Relaxed surfaces of PbZnLi2O4 (Pmn21)

Miller indices refer to the conventional cell with roughly a = 6.6 Å, b = 5.5 Å, c = 5.2 Å. A slab's termination, or an adsorbate's site, needn't be the most stable one. Unless it was free, the lattice is the bulk crystal's, which may come from another functional.

A (010) slab (8 Li, 16 O, 4 Pb and 4 Zn atoms), relaxed in r2SCAN+rVV10:
32
Lattice="5.1889 0 0 0 6.6202 0 0 0 23.874" pbc="T T F"
O 3.273 1.597 7.255
O 3.273 5.023 7.255
Li 5.13 1.624 7.407
Li 5.13 4.996 7.407
O 0.63 0 8.146
Zn 2.599 0 8.08
O 0.504 3.31 8.211
Pb 2.615 3.31 8.16
O 3.102 0 10.039
Pb 5.187 0 10.142
O 3.228 3.31 10.161
Zn 5.183 3.31 10.17
O 0.685 1.723 11.049
Li 2.618 1.653 11.002
O 0.685 4.898 11.049
Li 2.618 4.967 11.002
O 3.28 1.587 12.825
O 3.28 5.033 12.825
Li 0.024 1.657 12.872
Li 0.024 4.963 12.872
O 0.634 0 13.713
Zn 2.589 0 13.704
Pb 2.592 3.31 13.732
O 0.507 3.31 13.835
Pb 0.02 0 15.714
O 3.099 0 15.663
O 3.225 3.31 15.728
Zn 0.004 3.31 15.794
Li 2.535 1.686 16.467
Li 2.535 4.934 16.467
O 0.679 1.713 16.619
O 0.679 4.907 16.619

A (010) slab (12 Li, 24 O, 6 Pb and 6 Zn atoms), relaxed in r2SCAN+rVV10 with the first 24 atoms held:
48
Lattice="5.1889 0 0 0 6.6202 0 0 0 29.4789" pbc="T T F"
Li 2.604 1.653 11.001
Li 2.604 4.967 11.001
O 0.669 1.709 11.059
O 0.669 4.911 11.059
O 3.264 1.601 12.815
O 3.264 5.019 12.815
Li 0.01 1.657 12.873
Li 0.01 4.963 12.873
O 0.628 0 13.73
Zn 2.588 0 13.683
Pb 2.591 3.31 13.769
O 0.499 3.31 13.861
O 3.093 0 15.617
Pb 5.186 0 15.71
O 3.222 3.31 15.749
Zn 5.183 3.31 15.796
Li 2.604 1.653 16.606
Li 2.604 4.967 16.606
O 0.669 1.709 16.664
O 0.669 4.911 16.664
O 3.264 1.601 18.42
O 3.264 5.019 18.42
Li 0.01 1.657 18.478
Li 0.01 4.963 18.478
O 3.262 1.597 7.251
O 3.262 5.023 7.251
Li 5.118 1.627 7.406
Li 5.118 4.993 7.406
O 0.617 0 8.139
Zn 2.585 0 8.073
O 0.494 3.31 8.221
Pb 2.606 3.31 8.161
O 3.084 0 10.033
Pb 5.168 0 10.132
O 3.22 3.31 10.159
Zn 5.177 3.31 10.184
O 0.625 0 19.319
Zn 2.582 0 19.295
Pb 2.573 3.31 19.347
O 0.489 3.31 19.446
Pb 0.011 0 21.318
O 3.089 0 21.258
O 3.211 3.31 21.34
Zn 5.18 3.31 21.406
Li 2.524 1.683 22.073
Li 2.524 4.937 22.073
O 0.667 1.713 22.228
O 0.667 4.908 22.228
